Relaxed surfaces of Sr3PtBi2 (Pnma)

Miller indices refer to the conventional cell with roughly a = 13.2 Å, b = 4.8 Å, c = 12.8 Å. A slab's termination, or an adsorbate's site, needn't be the most stable one. Unless it was free, the lattice is the bulk crystal's, which may come from another functional.

A (101) slab (16 Bi, 8 Pt and 24 Sr atoms), relaxed in r2SCAN+rVV10:
48
Lattice="4.7831 0 0 0 18.1437 0 0 0 32.9617" pbc="T T F"
Sr 1.196 5.015 7.814
Sr 3.587 1.163 8.256
Sr 1.196 9.296 9.121
Bi 3.587 6.902 9.271
Bi 3.587 16.264 9.475
Pt 3.587 4.079 9.656
Bi 1.196 2.501 10.015
Bi 3.587 11.381 10.17
Sr 1.196 13.885 10.255
Sr 1.196 5.559 11.421
Sr 1.196 17.503 11.513
Pt 1.196 10.82 11.764
Pt 3.587 15.459 12.104
Sr 3.587 2.585 12.544
Sr 3.587 8.861 12.533
Sr 3.587 12.467 13.32
Bi 1.196 14.862 13.624
Bi 3.587 5.672 13.844
Pt 1.196 4.07 14.267
Bi 1.196 10.239 14.602
Bi 1.196 1.244 14.702
Sr 3.587 16.897 14.867
Sr 1.196 6.812 15.904
Sr 3.587 3.277 16.218
Sr 1.196 13.544 16.744
Sr 3.587 10.008 17.058
Sr 1.196 18.067 18.095
Bi 3.587 15.577 18.259
Bi 3.587 6.581 18.36
Pt 3.587 12.75 18.695
Bi 1.196 11.148 19.117
Bi 3.587 1.958 19.338
Sr 1.196 4.353 19.641
Sr 1.196 7.96 20.429
Sr 1.196 14.235 20.418
Pt 1.196 1.362 20.857
Pt 3.587 6 21.198
Sr 3.587 17.461 21.449
Sr 3.587 11.261 21.541
Sr 3.587 2.936 22.707
Bi 1.196 5.44 22.792
Bi 3.587 14.319 22.947
Pt 1.196 12.741 23.305
Bi 1.196 0.557 23.486
Bi 1.196 9.919 23.691
Sr 3.587 7.524 23.841
Sr 1.196 15.657 24.705
Sr 3.587 11.805 25.147

A (013) slab (32 Bi, 16 Pt and 48 Sr atoms), relaxed in r2SCAN+rVV10:
96
Lattice="13.0614 0 0 0 19.0917 0 0 0 26.3871" pbc="T T F"
Sr 9.671 7.38 7.714
Sr 9.921 16.925 7.714
Bi 10.518 1.017 7.752
Bi 9.074 10.563 7.752
Bi 12.975 7.224 7.871
Bi 6.617 16.77 7.871
Sr 5.421 0.847 8.031
Sr 1.11 10.392 8.031
Sr 12.406 3.847 8.191
Sr 7.186 13.393 8.191
Pt 4.936 3.891 8.445
Pt 1.595 13.436 8.445
Bi 6.426 6.18 8.692
Bi 0.105 15.726 8.692
Sr 5.983 9.423 8.832
Sr 0.548 18.969 8.832
Sr 2.939 6.064 8.907
Sr 3.592 15.61 8.907
Pt 8.194 0.051 9.022
Sr 8.208 3.296 8.969
Pt 11.398 9.597 9.022
Sr 11.384 12.842 8.969
Bi 2.636 2.492 9.088
Bi 3.894 12.038 9.088
Bi 10.613 4.516 11.013
Pt 4.997 7.306 11.006
Bi 8.979 14.062 11.013
Pt 1.534 16.852 11.006
Sr 10.09 1.068 11.223
Bi 6.698 1.17 11.171
Sr 12.368 7.405 11.2
Sr 9.502 10.613 11.223
Bi 12.894 10.716 11.171
Sr 7.224 16.951 11.2
Sr 5.105 4.133 11.344
Sr 1.425 13.679 11.344
Sr 3.533 0.115 11.922
Sr 8.063 6.707 11.915
Sr 2.997 9.661 11.922
Sr 11.529 16.253 11.915
Sr 0.798 3.396 11.974
Sr 5.732 12.942 11.974
Bi 0.178 0.09 12.115
Bi 6.352 9.636 12.115
Pt 8.214 3.456 12.161
Pt 11.378 13.002 12.161
Bi 2.619 6.268 12.345
Bi 3.912 15.814 12.345
Bi 10.443 8.111 14.042
Bi 9.15 17.657 14.042
Pt 1.684 1.378 14.226
Pt 4.847 10.924 14.226
Bi 6.709 4.744 14.272
Bi 12.883 14.29 14.272
Sr 7.329 1.438 14.413
Sr 12.263 10.983 14.413
Sr 10.064 4.719 14.465
Sr 4.998 7.672 14.472
Sr 9.528 14.265 14.465
Sr 1.533 17.218 14.472
Sr 11.636 0.701 15.043
Sr 7.956 10.247 15.043
Bi 0.167 3.663 15.216
Sr 3.559 3.766 15.164
Sr 0.693 6.974 15.187
Bi 6.364 13.209 15.216
Sr 2.971 13.312 15.164
Sr 5.838 16.52 15.187
Bi 4.083 0.318 15.374
Pt 8.064 7.073 15.381
Bi 2.448 9.864 15.374
Pt 11.528 16.619 15.381
Bi 9.167 2.342 17.299
Bi 10.425 11.888 17.299
Sr 1.677 1.538 17.418
Pt 1.663 4.782 17.365
Sr 4.853 11.084 17.418
Pt 4.867 14.328 17.365
Sr 10.122 8.315 17.48
Sr 9.47 17.861 17.48
Sr 7.079 4.957 17.556
Sr 12.514 14.503 17.556
Bi 6.636 8.199 17.695
Bi 12.956 17.745 17.695
Pt 11.466 0.943 17.943
Pt 8.126 10.489 17.943
Sr 5.875 0.987 18.196
Sr 0.656 10.533 18.196
Sr 11.952 3.987 18.356
Sr 7.64 13.533 18.356
Bi 0.087 7.156 18.516
Bi 6.444 16.702 18.516
Bi 3.987 3.817 18.635
Bi 2.543 13.363 18.635
Sr 3.391 7 18.673
Sr 3.14 16.546 18.673

A (201) slab (16 Bi, 8 Pt and 24 Sr atoms), relaxed in r2SCAN+rVV10 with the first 16 atoms held:
48
Lattice="4.7831 0 0 0 28.3722 0 0 0 26.8849" pbc="T T F"
Sr 1.196 20.572 11.395
Sr 3.587 24.099 11.505
Bi 3.587 12.605 11.861
Bi 1.196 26.101 13.031
Sr 1.196 14.606 13.387
Sr 3.587 18.134 13.498
Sr 1.196 10.914 13.743
Bi 3.587 21.475 13.687
Sr 1.196 6.222 13.811
Sr 1.196 1.542 13.969
Bi 3.587 8.52 14.325
Pt 1.196 20.111 14.638
Bi 3.587 3.943 14.726
Pt 3.587 12.985 14.702
Sr 1.196 23.219 15.269
Sr 3.587 26.666 15.421
Bi 3.587 10.285 7.704
Sr 3.587 7.094 7.901
Sr 1.196 23.411 8.102
Sr 1.196 28.134 8.083
Sr 1.196 18.849 8.178
Bi 3.587 25.743 8.416
Pt 1.196 9.038 8.843
Bi 3.587 21.156 8.937
Pt 3.587 1.604 9.371
Sr 1.196 11.955 9.408
Sr 3.587 15.487 9.708
Bi 1.196 6.525 10.217
Pt 3.587 18.616 10.232
Pt 1.196 25.716 10.154
Bi 1.196 1.883 10.551
Sr 3.587 4.215 10.926
Sr 3.587 8.97 10.956
Bi 1.196 17.217 11.139
Sr 3.587 27.698 11.212
Pt 1.196 8.474 16.005
Bi 1.196 17.636 15.98
Pt 3.587 1.397 16.058
Bi 1.196 12.953 16.405
Sr 3.587 20.11 16.731
Sr 3.587 15.31 16.759
Bi 1.196 0.054 17.118
Sr 1.196 3.237 17.108
Sr 3.587 6.705 17.089
Sr 3.587 10.504 17.174
Bi 3.587 23.717 17.59
Bi 1.196 8.29 18.718
Sr 1.196 25.497 18.782

A (102) slab (16 Bi, 8 Pt and 24 Sr atoms), relaxed in r2SCAN+rVV10:
48
Lattice="4.7831 0 0 0 28.9999 0 0 0 26.5237" pbc="T T F"
Sr 3.587 26.771 7.93
Bi 3.587 6.732 8.12
Sr 3.587 15.171 8.818
Sr 1.196 9.218 8.925
Bi 3.587 11.856 8.889
Sr 3.587 22.615 8.91
Bi 1.196 24.917 9.415
Sr 1.196 19.014 9.532
Bi 3.587 0.426 9.646
Sr 3.587 3.818 9.643
Pt 1.196 6.028 9.551
Pt 1.196 27.817 9.811
Bi 1.196 15.945 10.903
Pt 3.587 17.551 11.072
Pt 3.587 10.323 11.163
Sr 1.196 12.431 11.204
Sr 3.587 7.112 11.463
Bi 3.587 20.378 11.621
Sr 3.587 26.618 11.558
Sr 1.196 0.997 12.095
Bi 1.196 4.587 12.073
Sr 1.196 22.769 12.31
Bi 1.196 9.33 12.488
Sr 1.196 18.404 13.207
Sr 3.587 15.237 13.317
Bi 3.587 24.311 14.036
Sr 3.587 10.872 14.214
Sr 3.587 3.644 14.429
Bi 3.587 0.054 14.45
Bi 1.196 13.263 14.903
Sr 1.196 7.023 14.965
Sr 1.196 26.529 15.061
Sr 3.587 21.21 15.319
Pt 1.196 23.317 15.36
Pt 1.196 16.089 15.452
Bi 3.587 17.696 15.621
Pt 3.587 5.824 16.713
Sr 1.196 0.823 16.881
Bi 1.196 4.215 16.877
Sr 3.587 14.626 16.992
Pt 3.587 27.613 16.973
Bi 3.587 8.724 17.109
Sr 1.196 11.026 17.614
Bi 1.196 21.784 17.634
Sr 3.587 24.423 17.599
Sr 1.196 18.47 17.705
Bi 1.196 26.909 18.404
Sr 1.196 6.87 18.594
